Relaxed structures: I4/m Ti5Se4(110) on P4/nmm TaMoN(001)

4 cells of Ti5Se4(110) on 10 of TaMoN(001), with [001] along [120]; the film is strained by +0.6% and −1.4% in the plane and +0.4% along its normal. The learned potential PET-MAD placed the film on the substrate, for up to three pairs of terminations. DFT then relaxed up to 6 Å on each side of the interface, with the rest of the substrate held and the rest of the film rigid, and the same atoms of each slab alone.

The interface (40 Mo, 40 N, 32 Se, 40 Ta and 40 Ti atoms), relaxed in r2SCAN+rVV10:
192
Lattice="3.0719 6.1437 0 -12.2875 6.1437 0 0 0 40.32" pbc="T T F"
N -0.003 1.529 6.517
N -6.147 4.601 6.517
N -3.075 4.601 6.517
N -0.003 4.601 6.517
N -9.219 7.673 6.517
N -6.147 7.673 6.517
N -3.075 7.673 6.517
N -0.003 7.673 6.517
N -9.219 10.745 6.517
N -6.147 10.745 6.517
Ta -4.61 3.066 6.88
Ta -1.538 3.066 6.88
Ta 1.534 3.065 6.88
Ta -10.754 6.137 6.88
Ta -7.682 6.137 6.88
Ta -4.61 6.137 6.88
Ta -1.538 6.137 6.88
Ta 1.534 6.137 6.88
Ta -7.682 9.209 6.88
Ta -4.61 9.209 6.88
Mo -0.004 1.532 8.711
Mo -6.148 4.604 8.711
Mo -3.076 4.604 8.711
Mo -0.004 4.604 8.711
Mo -9.22 7.676 8.711
Mo -6.148 7.676 8.711
Mo -3.076 7.676 8.711
Mo -0.004 7.676 8.711
Mo -9.22 10.748 8.711
Mo -6.148 10.748 8.711
Mo -4.614 3.068 10.197
Mo -1.542 3.068 10.197
Mo 1.53 3.068 10.197
Mo -10.758 6.14 10.197
Mo -7.686 6.14 10.197
Mo -4.614 6.14 10.197
Mo -1.542 6.14 10.197
Mo 1.53 6.14 10.197
Mo -7.686 9.212 10.197
Mo -4.614 9.212 10.197
Ta -3.072 1.536 12.033
Ta 0 1.536 12.033
Ta -9.216 4.608 12.033
Ta -6.144 4.608 12.033
Ta -3.072 4.608 12.033
Ta 0 4.608 12.033
Ta -9.216 7.68 12.033
Ta -6.144 7.68 12.033
Ta -3.072 7.68 12.033
Ta -9.216 10.752 12.033
N -4.608 3.072 12.371
N -1.536 3.072 12.371
N 1.536 3.072 12.371
N -10.752 6.144 12.371
N -7.68 6.144 12.371
N -4.608 6.144 12.371
N -1.536 6.144 12.371
N 1.536 6.144 12.371
N -7.68 9.216 12.371
N -4.608 9.216 12.371
N -3.072 1.536 14.287
N 0 1.536 14.287
N -9.216 4.608 14.287
N -6.144 4.608 14.287
N -3.072 4.608 14.287
N 0 4.608 14.287
N -9.216 7.68 14.287
N -6.144 7.68 14.287
N -3.072 7.68 14.287
N -9.216 10.752 14.287
Ta -4.608 3.072 14.626
Ta -1.536 3.072 14.626
Ta 1.536 3.072 14.626
Ta -10.752 6.144 14.626
Ta -7.68 6.144 14.626
Ta -4.608 6.144 14.626
Ta -1.536 6.144 14.626
Ta 1.536 6.144 14.626
Ta -7.68 9.216 14.626
Ta -4.608 9.216 14.626
Mo -3.066 1.545 16.474
Mo -0.001 1.533 16.481
Mo -9.22 4.616 16.462
Mo -6.128 4.611 16.47
Mo -3.069 4.609 16.473
Mo 0.004 4.604 16.482
Mo -9.236 7.678 16.471
Mo -6.135 7.679 16.462
Mo -3.061 7.687 16.469
Mo -9.229 10.753 16.474
Mo -7.679 6.143 17.93
Mo -1.527 6.162 17.946
Mo -7.683 9.211 17.898
Mo -4.598 9.228 17.939
Mo 1.523 3.05 18.029
Mo -4.587 3.097 18.006
Mo -1.533 3.07 17.981
Mo -10.774 6.141 17.999
Mo 1.534 6.146 17.984
Mo -4.583 6.157 17.972
Ta 0.002 4.625 19.839
Ta -9.185 7.587 19.848
Ta -6.119 7.702 19.779
Ta -9.24 10.68 19.844
Ta -6.148 10.741 19.817
Ta -3.079 1.548 19.886
Ta -0.039 1.532 19.904
Ta -6.159 4.682 19.864
Ta -3.005 4.663 19.887
Ta -3.05 7.785 19.88
N -7.676 9.177 19.974
N -1.518 3.08 20.127
N 1.518 6.136 20.149
N -7.645 6.153 20.076
N -4.571 6.213 20.143
N -1.507 6.179 20.063
N -4.618 9.258 20.097
N -4.598 3.16 20.201
N -10.821 6.078 20.191
N -10.748 9.17 20.275
Ti -4.897 3.7 22.383
Ti -10.114 8.923 22.368
Ti -8.566 11.711 22.451
Se -2.406 4.596 22.586
Se -9.157 6.43 22.594
Se -0.647 7.59 22.623
Ti -3.273 7.012 22.673
Se -7.606 9.339 22.727
Se -0.191 1.8 23.131
Se 1.326 4.914 23.321
Se -5.662 6.212 23.255
Se -4.104 9.368 23.354
Ti -2.308 2.77 24.354
Ti -0.837 5.8 24.37
Ti -7.701 7.426 24.409
Ti -6.163 10.549 24.402
Ti -10.504 6.933 24.744
Ti -3.624 5.32 24.785
Ti -2.074 8.347 24.781
Ti -8.95 10.047 24.809
Ti 0.547 3.272 25.155
Ti -6.364 4.78 25.229
Ti 2.145 6.444 25.175
Ti -4.878 7.823 25.222
Se -1.59 4.297 26.286
Se -8.474 5.908 26.308
Se -0.03 7.375 26.265
Se -6.925 8.979 26.312
Se 0.492 1.432 27.007
Ti -3.99 3.575 26.983
Se 1.986 4.516 27.012
Se -4.921 5.981 27.04
Ti -2.419 6.665 26.995
Ti -9.324 8.273 26.996
Se -3.407 9.049 27.03
Ti -7.803 11.315 27.013
Se -3.06 3.157 29.365
Ti -4.018 5.564 29.408
Se -1.525 6.229 29.365
Ti -10.93 7.099 29.408
Se -8.436 7.764 29.365
Ti -2.482 8.635 29.408
Ti -9.394 10.171 29.408
Se -6.9 10.836 29.365
Se 0.486 3.308 30.143
Se -6.425 4.844 30.143
Se 2.022 6.38 30.143
Se -4.889 7.916 30.143
Ti -1.633 4.366 31.169
Ti -8.545 5.902 31.169
Ti -0.097 7.438 31.169
Ti -7.009 8.974 31.169
Ti -4.393 3.831 31.581
Ti -2.857 6.902 31.581
Ti -9.768 8.438 31.581
Ti -8.233 11.51 31.581
Ti -0.269 1.765 32.083
Ti 1.267 4.837 32.083
Ti -5.644 6.373 32.083
Ti -4.108 9.445 32.083
Se -2.365 2.811 33.115
Se -0.829 5.883 33.115
Se -7.741 7.419 33.115
Se -6.205 10.491 33.115
Ti -3.246 5.175 33.558
Ti -10.158 6.711 33.558
Ti -1.711 8.247 33.558
Ti -8.622 9.783 33.558
Se 1.218 2.942 33.86
Se -5.694 4.478 33.86
Se 2.754 6.014 33.86
Se -4.158 7.55 33.86

The strained slab of I4/m Ti5Se4(110) alone (32 Se and 40 Ti atoms), relaxed in r2SCAN+rVV10:
72
Lattice="3.0719 6.1437 0 -12.2875 6.1437 0 0 0 25.6" pbc="T T F"
Se -2.316 4.742 7.134
Se -9.228 6.278 7.134
Se -0.78 7.814 7.134
Se -7.692 9.35 7.134
Ti -4.773 4.051 7.412
Ti -3.237 7.123 7.412
Ti -10.149 8.659 7.412
Ti -8.613 11.73 7.412
Se -0.262 1.795 7.872
Se 1.274 4.867 7.872
Se -5.638 6.403 7.872
Se -4.102 9.475 7.872
Ti -2.354 2.841 8.92
Ti -0.818 5.913 8.92
Ti -7.73 7.449 8.92
Ti -6.194 10.521 8.92
Ti -3.626 5.397 9.398
Ti -10.537 6.933 9.398
Ti -2.09 8.469 9.398
Ti -9.001 10.005 9.398
Ti 0.498 3.336 9.809
Ti -6.414 4.871 9.809
Ti 2.033 6.407 9.809
Ti -4.878 7.943 9.809
Se -1.601 4.385 10.843
Se -8.513 5.921 10.843
Se -0.065 7.457 10.843
Se -6.977 8.992 10.843
Se 0.423 1.453 11.625
Ti -3.996 3.662 11.576
Se 1.959 4.525 11.625
Se -4.953 6.061 11.625
Ti -2.46 6.734 11.576
Ti -9.371 8.27 11.576
Se -3.417 9.133 11.625
Ti -7.835 11.342 11.576
Se -3.065 3.192 13.952
Ti -4.022 5.599 13.995
Se -1.529 6.264 13.952
Ti -10.934 7.135 13.995
Se -8.441 7.8 13.952
Ti -2.486 8.671 13.995
Ti -9.398 10.207 13.995
Se -6.905 10.872 13.952
Se 0.482 3.343 14.73
Se -6.43 4.879 14.73
Se 2.018 6.415 14.73
Se -4.894 7.951 14.73
Ti -1.637 4.401 15.756
Ti -8.549 5.937 15.756
Ti -0.101 7.473 15.756
Ti -7.013 9.009 15.756
Ti -4.397 3.866 16.168
Ti -2.861 6.938 16.168
Ti -9.773 8.474 16.168
Ti -8.237 11.546 16.168
Ti -0.273 1.8 16.671
Ti 1.263 4.872 16.671
Ti -5.649 6.408 16.671
Ti -4.113 9.48 16.671
Se -2.369 2.846 17.702
Se -0.833 5.918 17.702
Se -7.745 7.454 17.702
Se -6.209 10.526 17.702
Ti -3.251 5.21 18.145
Ti -10.162 6.746 18.145
Ti -1.715 8.282 18.145
Ti -8.627 9.818 18.145
Se 1.213 2.977 18.448
Se -5.698 4.513 18.448
Se 2.749 6.049 18.448
Se -4.162 7.585 18.448
